Relaxed structures from a DFT study of SiCl2N(C(CH3)(NCH3))(CH3) adsorbed on Ni/Si-terminated NiSi(111)

They can include metastable forms and reference structures, such as a clean host or a free molecule. Learned potentials proposed many of the starting structures, and made any amorphous part.

A slab (C4Cl2H9N2Ni42Si49), relaxed in rev-vdW-DF2 with the first 51 atoms held:
108
Lattice="12.2077 0 0 -3.6401 9.4845 0 0 0 25" pbc="T T F"
Si 10.925 0.632 6
Si 5.643 3.794 6
Si 0.36 6.955 6
Ni 10.224 2.833 6.214
Ni 4.942 5.995 6.214
Ni -0.341 9.156 6.214
Si 5.426 0.475 6.349
Si 0.144 3.637 6.349
Si 7.069 6.798 6.349
Si 1.746 1.488 6.425
Si 8.671 4.65 6.425
Si 3.389 7.811 6.425
Ni 3.874 2.291 6.56
Ni -1.409 5.453 6.56
Ni 5.516 8.614 6.56
Si 8.455 1.331 6.774
Si 3.172 4.492 6.774
Si -2.11 7.654 6.774
Ni 6.365 2.25 7.511
Ni 1.083 5.412 7.511
Ni 8.008 8.573 7.511
Ni -0.119 1.743 7.78
Ni 6.806 4.905 7.78
Ni 1.523 8.066 7.78
Si 9.998 2.662 8.517
Si 4.716 5.824 8.517
Si -0.567 8.985 8.517
Ni 2.372 1.702 8.731
Ni 9.297 4.863 8.731
Ni 4.015 8.025 8.731
Si 6.102 0.357 8.942
Si 4.499 2.505 8.866
Si 0.82 3.518 8.942
Si -0.783 5.667 8.866
Si 7.745 6.68 8.942
Si 6.142 8.828 8.866
Ni 8.229 1.16 9.077
Ni 2.947 4.321 9.077
Ni -2.336 7.483 9.077
Si 0.603 0.2 9.291
Si 7.528 3.361 9.291
Si 2.246 6.522 9.291
Ni 10.721 1.119 10.028
Ni 5.438 4.28 10.028
Ni 0.156 7.441 10.028
Ni 4.236 0.612 10.296
Ni -1.046 3.773 10.296
Ni 5.879 6.934 10.296
Si 2.147 1.531 11.033
Si 9.072 4.692 11.033
Si 3.789 7.854 11.033
Ni 6.729 0.58 11.225
Ni 1.433 3.713 11.237
Ni 8.364 6.876 11.223
Si 8.866 1.343 11.416
Si 3.568 4.489 11.417
Si -1.72 7.65 11.408
Si 5.17 2.377 11.49
Si -0.144 5.525 11.484
Si 6.816 8.687 11.487
Ni 7.299 3.161 11.6
Ni 2.01 6.337 11.593
Ni -3.255 9.48 11.564
Si 1.376 8.557 11.743
Si -0.348 2.221 11.787
Si 6.625 5.386 11.789
Ni 9.755 3.14 12.549
Ni 4.513 6.271 12.514
Ni -0.804 9.428 12.527
Ni 3.272 2.58 12.847
Ni 4.94 8.936 12.847
Ni -1.977 5.846 12.96
Si 6.546 0.268 13.619
Si 1.238 3.39 13.609
Si 8.187 6.607 13.631
Ni 0.453 5.609 13.688
Ni 7.404 8.852 13.715
Ni 5.668 2.432 13.766
Si 0.957 0.21 13.949
Si 2.627 6.167 13.898
Ni -0.557 1.883 13.984
Si 7.823 3.146 13.967
Si 4.247 4.334 14.036
Ni 6.432 4.988 13.973
Si -0.903 7.609 14.025
Ni 1.306 8.056 13.96
Si 9.47 1.229 14.059
Si 5.856 7.224 14.206
Si 4.069 0.821 14.259
Si -1.126 4.071 14.257
N -1.699 8.845 15.362
C 3.116 0.358 15.936
H 1.769 2.065 15.903
H 9.032 7.502 16.07
Si 1.514 8.044 16.16
C -2.45 8.222 16.475
C 2.457 1.562 16.594
N 0.324 9.126 16.838
H 3.237 2.285 16.879
Cl 3.389 8.655 16.929
H -3.005 8.981 17.045
H -1.747 7.686 17.129
Cl 1.224 6.222 17.199
H 1.891 1.298 17.499
C 0.231 9.321 18.289
H 4.146 0.862 18.582
H -0.773 9.098 18.682
H 0.935 8.635 18.776

A slab (C4Cl2H9N2Ni42Si49), relaxed in rev-vdW-DF2 with the first 51 atoms held:
108
Lattice="12.2077 0 0 -3.6401 9.4845 0 0 0 25" pbc="T T F"
Si 10.925 0.632 6
Si 5.643 3.794 6
Si 0.36 6.955 6
Ni 10.224 2.833 6.214
Ni 4.942 5.995 6.214
Ni -0.341 9.156 6.214
Si 5.426 0.475 6.349
Si 0.144 3.637 6.349
Si 7.069 6.798 6.349
Si 1.746 1.488 6.425
Si 8.671 4.65 6.425
Si 3.389 7.811 6.425
Ni 3.874 2.291 6.56
Ni -1.409 5.453 6.56
Ni 5.516 8.614 6.56
Si 8.455 1.331 6.774
Si 3.172 4.492 6.774
Si -2.11 7.654 6.774
Ni 6.365 2.25 7.511
Ni 1.083 5.412 7.511
Ni 8.008 8.573 7.511
Ni -0.119 1.743 7.78
Ni 6.806 4.905 7.78
Ni 1.523 8.066 7.78
Si 9.998 2.662 8.517
Si 4.716 5.824 8.517
Si -0.567 8.985 8.517
Ni 2.372 1.702 8.731
Ni 9.297 4.863 8.731
Ni 4.015 8.025 8.731
Si 6.102 0.357 8.942
Si 4.499 2.505 8.866
Si 0.82 3.518 8.942
Si -0.783 5.667 8.866
Si 7.745 6.68 8.942
Si 6.142 8.828 8.866
Ni 8.229 1.16 9.077
Ni 2.947 4.321 9.077
Ni -2.336 7.483 9.077
Si 0.603 0.2 9.291
Si 7.528 3.361 9.291
Si 2.246 6.522 9.291
Ni 10.721 1.119 10.028
Ni 5.438 4.28 10.028
Ni 0.156 7.441 10.028
Ni 4.236 0.612 10.296
Ni -1.046 3.773 10.296
Ni 5.879 6.934 10.296
Si 2.147 1.531 11.033
Si 9.072 4.692 11.033
Si 3.789 7.854 11.033
Ni 6.72 0.573 11.246
Ni 1.435 3.721 11.237
Ni 8.368 6.888 11.218
Si 8.862 1.34 11.417
Si 3.576 4.508 11.407
Si -1.724 7.68 11.376
Si 5.173 2.382 11.471
Si -0.127 5.531 11.46
Si 6.824 8.686 11.51
Ni 0.385 0.022 11.578
Ni 7.301 3.173 11.597
Ni 2.026 6.319 11.555
Si -0.344 2.233 11.782
Si 6.628 5.395 11.789
Si 1.36 8.545 11.794
Ni 9.735 3.14 12.543
Ni 4.52 6.294 12.516
Ni -0.839 9.418 12.609
Ni 3.268 2.612 12.813
Ni -1.986 5.801 12.886
Ni 4.938 8.938 12.863
Si 6.535 0.295 13.647
Si 1.24 3.397 13.622
Si 8.217 6.663 13.615
Ni 5.676 2.484 13.73
Ni 0.474 5.65 13.661
Ni 7.421 8.894 13.746
Si 2.634 6.319 13.878
Si 0.97 0.325 14.038
Ni -0.595 1.931 13.962
Si 7.822 3.183 13.969
Si 4.234 4.386 14.001
Ni 6.435 5.025 13.976
Si -0.983 7.528 13.969
Ni 1.235 8.164 14.046
Si 9.458 1.24 14.056
Si -1.124 4.104 14.217
Si 5.879 7.245 14.232
Si 4.07 0.924 14.251
C 1.936 0.125 15.805
N 3.167 0.908 15.782
N -1.297 8.097 15.857
Si 0.58 7.942 16.167
H 8.944 7.395 16.255
H 2.631 2.876 16.441
H -1.969 6.184 16.449
H 4.348 2.422 16.596
C -2.237 7.235 16.615
C 3.319 2.045 16.69
H 0.77 1.571 16.874
Cl 0.668 5.951 16.926
H -3.58 9.447 16.885
C 1.013 0.502 16.953
H 3.167 1.751 17.737
H -2.18 7.448 17.691
H 1.468 0.314 17.938
Cl 1.193 8.914 17.922

A slab (C4Cl2H9N2Ni42Si49), relaxed in rev-vdW-DF2 with the first 51 atoms held:
108
Lattice="12.2077 0 0 -3.6401 9.4845 0 0 0 25" pbc="T T F"
Si 10.925 0.632 6
Si 5.643 3.794 6
Si 0.36 6.955 6
Ni 10.224 2.833 6.214
Ni 4.942 5.995 6.214
Ni -0.341 9.156 6.214
Si 5.426 0.475 6.349
Si 0.144 3.637 6.349
Si 7.069 6.798 6.349
Si 1.746 1.488 6.425
Si 8.671 4.65 6.425
Si 3.389 7.811 6.425
Ni 3.874 2.291 6.56
Ni -1.409 5.453 6.56
Ni 5.516 8.614 6.56
Si 8.455 1.331 6.774
Si 3.172 4.492 6.774
Si -2.11 7.654 6.774
Ni 6.365 2.25 7.511
Ni 1.083 5.412 7.511
Ni 8.008 8.573 7.511
Ni -0.119 1.743 7.78
Ni 6.806 4.905 7.78
Ni 1.523 8.066 7.78
Si 9.998 2.662 8.517
Si 4.716 5.824 8.517
Si -0.567 8.985 8.517
Ni 2.372 1.702 8.731
Ni 9.297 4.863 8.731
Ni 4.015 8.025 8.731
Si 6.102 0.357 8.942
Si 4.499 2.505 8.866
Si 0.82 3.518 8.942
Si -0.783 5.667 8.866
Si 7.745 6.68 8.942
Si 6.142 8.828 8.866
Ni 8.229 1.16 9.077
Ni 2.947 4.321 9.077
Ni -2.336 7.483 9.077
Si 0.603 0.2 9.291
Si 7.528 3.361 9.291
Si 2.246 6.522 9.291
Ni 10.721 1.119 10.028
Ni 5.438 4.28 10.028
Ni 0.156 7.441 10.028
Ni 4.236 0.612 10.296
Ni -1.046 3.773 10.296
Ni 5.879 6.934 10.296
Si 2.147 1.531 11.033
Si 9.072 4.692 11.033
Si 3.789 7.854 11.033
Ni 1.436 3.717 11.236
Ni 8.375 6.885 11.225
Ni 6.704 0.562 11.262
Si 8.854 1.337 11.419
Si 3.574 4.505 11.398
Si -0.123 5.533 11.449
Si -1.698 7.701 11.4
Si 5.161 2.379 11.464
Ni 2.023 6.31 11.543
Si 6.807 8.688 11.5
Ni 0.38 0.009 11.58
Ni 7.3 3.168 11.589
Si -0.327 2.225 11.804
Si 6.616 5.393 11.787
Si 1.317 8.533 11.818
Ni 9.761 3.135 12.541
Ni 4.496 6.309 12.52
Ni -0.801 9.482 12.637
Ni 3.284 2.622 12.847
Ni -2 5.761 12.841
Ni 4.909 8.935 12.874
Si 1.263 3.424 13.629
Ni 0.457 5.66 13.645
Si 8.188 6.615 13.621
Si 6.521 0.296 13.651
Ni 5.712 2.498 13.7
Ni 7.35 8.848 13.73
Si 0.901 0.088 13.936
Si 4.233 4.421 13.942
Si 2.583 6.395 13.867
Si -1.087 7.539 13.925
Si 9.481 1.242 14.04
Ni -0.531 1.878 14.004
Si 7.846 3.186 13.952
Ni 6.433 5.021 13.976
Ni 1.107 8.234 14.105
Si -1.097 4.079 14.24
Si 5.828 7.227 14.261
Si 4.115 1.001 14.371
N 3.53 1.349 16.108
H 3.021 3.438 16.283
Si 0.929 8.136 16.283
H 4.757 3.022 16.379
C 3.747 2.697 16.662
C 2.683 0.562 16.812
H -2.71 8.013 16.911
N -0.717 8.738 16.896
Cl 1.04 6.248 17.223
H 0.607 0.598 17.335
H 1.355 2.202 17.258
H -1.45 6.806 17.265
C -1.754 7.844 17.43
Cl 2.275 9.241 17.476
C 1.524 1.162 17.553
H 3.697 2.665 17.759
H -1.888 8 18.511
H 1.691 1.112 18.643

A slab (C4Cl2H9N2Ni42Si49), relaxed in rev-vdW-DF2 with the first 51 atoms held:
108
Lattice="12.2077 0 0 -3.6401 9.4845 0 0 0 25" pbc="T T F"
Si 10.925 0.632 6
Si 5.643 3.794 6
Si 0.36 6.955 6
Ni 10.224 2.833 6.214
Ni 4.942 5.995 6.214
Ni -0.341 9.156 6.214
Si 5.426 0.475 6.349
Si 0.144 3.637 6.349
Si 7.069 6.798 6.349
Si 1.746 1.488 6.425
Si 8.671 4.65 6.425
Si 3.389 7.811 6.425
Ni 3.874 2.291 6.56
Ni -1.409 5.453 6.56
Ni 5.516 8.614 6.56
Si 8.455 1.331 6.774
Si 3.172 4.492 6.774
Si -2.11 7.654 6.774
Ni 6.365 2.25 7.511
Ni 1.083 5.412 7.511
Ni 8.008 8.573 7.511
Ni -0.119 1.743 7.78
Ni 6.806 4.905 7.78
Ni 1.523 8.066 7.78
Si 9.998 2.662 8.517
Si 4.716 5.824 8.517
Si -0.567 8.985 8.517
Ni 2.372 1.702 8.731
Ni 9.297 4.863 8.731
Ni 4.015 8.025 8.731
Si 6.102 0.357 8.942
Si 4.499 2.505 8.866
Si 0.82 3.518 8.942
Si -0.783 5.667 8.866
Si 7.745 6.68 8.942
Si 6.142 8.828 8.866
Ni 8.229 1.16 9.077
Ni 2.947 4.321 9.077
Ni -2.336 7.483 9.077
Si 0.603 0.2 9.291
Si 7.528 3.361 9.291
Si 2.246 6.522 9.291
Ni 10.721 1.119 10.028
Ni 5.438 4.28 10.028
Ni 0.156 7.441 10.028
Ni 4.236 0.612 10.296
Ni -1.046 3.773 10.296
Ni 5.879 6.934 10.296
Si 2.147 1.531 11.033
Si 9.072 4.692 11.033
Si 3.789 7.854 11.033
Ni 6.726 0.556 11.219
Ni 1.45 3.721 11.23
Ni 8.35 6.884 11.245
Si 8.864 1.348 11.409
Si 3.588 4.536 11.418
Si -1.71 7.662 11.416
Si 5.153 2.367 11.465
Ni 7.297 3.143 11.535
Si -0.115 5.528 11.499
Si 6.805 8.705 11.454
Ni 0.382 0.01 11.578
Ni 2.029 6.333 11.591
Si -0.318 2.23 11.795
Si 6.597 5.369 11.814
Si 1.321 8.548 11.792
Ni 9.765 3.149 12.547
Ni -0.795 9.461 12.536
Ni 4.474 6.32 12.646
Ni 4.92 8.955 12.843
Ni 3.28 2.618 12.859
Ni -2.015 5.78 12.872
Si 6.535 0.294 13.593
Si 1.258 3.465 13.629
Si 8.16 6.633 13.611
Ni 5.713 2.514 13.679
Ni 0.413 5.692 13.73
Ni 7.381 8.853 13.659
Si 7.836 3.213 13.848
Si 0.944 0.057 13.942
Si 9.508 1.246 14
Ni -0.497 1.867 13.991
Si 4.194 4.397 13.999
Si 2.534 6.37 13.971
Si -1.079 7.577 14.034
Ni 1.124 8.197 13.985
Ni 6.392 5.082 14.097
Si 4.178 0.911 14.257
Si -1.102 4.072 14.265
Si 5.78 7.348 14.314
H 3.52 8.231 16.016
N 5.57 7.815 16.12
H 8.157 0.197 16.302
Si 6.699 5.158 16.264
C 4.406 8.609 16.541
H 9.45 6.064 16.916
N 7.465 6.741 16.864
C 6.66 7.805 16.914
Cl 8.073 3.773 17.096
H -2.945 7.81 17.18
H 11.437 0.064 17.283
C 8.829 6.826 17.4
Cl 5.077 4.975 17.607
H 4.239 8.484 17.62
C 7.002 8.968 17.788
H 9.793 0.159 17.926
H 8.846 6.644 18.486
H 7.384 8.646 18.766

A slab (C4Cl2H9N2Ni42Si49), relaxed in rev-vdW-DF2 with the first 51 atoms held:
108
Lattice="12.2077 0 0 -3.6401 9.4845 0 0 0 25" pbc="T T F"
Si 10.925 0.632 6
Si 5.643 3.794 6
Si 0.36 6.955 6
Ni 10.224 2.833 6.214
Ni 4.942 5.995 6.214
Ni -0.341 9.156 6.214
Si 5.426 0.475 6.349
Si 0.144 3.637 6.349
Si 7.069 6.798 6.349
Si 1.746 1.488 6.425
Si 8.671 4.65 6.425
Si 3.389 7.811 6.425
Ni 3.874 2.291 6.56
Ni -1.409 5.453 6.56
Ni 5.516 8.614 6.56
Si 8.455 1.331 6.774
Si 3.172 4.492 6.774
Si -2.11 7.654 6.774
Ni 6.365 2.25 7.511
Ni 1.083 5.412 7.511
Ni 8.008 8.573 7.511
Ni -0.119 1.743 7.78
Ni 6.806 4.905 7.78
Ni 1.523 8.066 7.78
Si 9.998 2.662 8.517
Si 4.716 5.824 8.517
Si -0.567 8.985 8.517
Ni 2.372 1.702 8.731
Ni 9.297 4.863 8.731
Ni 4.015 8.025 8.731
Si 6.102 0.357 8.942
Si 4.499 2.505 8.866
Si 0.82 3.518 8.942
Si -0.783 5.667 8.866
Si 7.745 6.68 8.942
Si 6.142 8.828 8.866
Ni 8.229 1.16 9.077
Ni 2.947 4.321 9.077
Ni -2.336 7.483 9.077
Si 0.603 0.2 9.291
Si 7.528 3.361 9.291
Si 2.246 6.522 9.291
Ni 10.721 1.119 10.028
Ni 5.438 4.28 10.028
Ni 0.156 7.441 10.028
Ni 4.236 0.612 10.296
Ni -1.046 3.773 10.296
Ni 5.879 6.934 10.296
Si 2.147 1.531 11.033
Si 9.072 4.692 11.033
Si 3.789 7.854 11.033
Ni 6.727 0.551 11.231
Ni 1.447 3.728 11.206
Ni 8.367 6.893 11.217
Si 8.862 1.351 11.416
Si 3.575 4.516 11.422
Si -1.701 7.673 11.412
Si 5.171 2.367 11.479
Si -0.101 5.53 11.488
Si 6.817 8.705 11.472
Ni 0.385 0.013 11.575
Ni 7.317 3.17 11.573
Ni 2.04 6.339 11.58
Si 6.623 5.389 11.741
Si -0.302 2.235 11.793
Si 1.306 8.555 11.78
Ni 9.786 3.143 12.541
Ni -0.818 9.47 12.553
Ni 4.417 6.267 12.683
Ni -2.001 5.789 12.841
Ni 4.913 8.948 12.847
Ni 3.297 2.631 12.857
Si 6.527 0.259 13.639
Si 1.287 3.504 13.589
Si 8.198 6.663 13.617
Ni 5.75 2.513 13.703
Ni 0.469 5.747 13.698
Ni 7.365 8.885 13.686
Si 0.926 0.095 13.947
Ni 6.517 4.986 13.888
Si 9.515 1.238 14.021
Ni -0.498 1.904 13.983
Si 7.885 3.144 13.952
Si -1.11 7.57 14.042
Ni 1.06 8.263 13.959
Si 4.3 4.32 14.098
Si 2.598 6.605 14.106
Si 4.175 0.968 14.242
Si -1.05 4.118 14.224
Si 5.829 7.269 14.21
N 3.082 6.204 15.767
C 3.751 4.908 15.953
H 1.885 3.825 16.153
Si 5.666 6.751 16.471
H 3.311 2.855 16.574
C 2.871 3.862 16.636
H 5.77 3.204 16.708
N 4.977 5.171 16.724
H 1.991 7.719 16.731
H 1.273 6.095 16.91
C 2.224 6.655 16.874
Cl 7.646 6.607 17.152
C 5.609 4.046 17.407
Cl 4.924 8.317 17.64
H 2.72 4.107 17.7
H 6.587 4.35 17.795
H 2.749 6.544 17.833
H 4.995 3.691 18.249
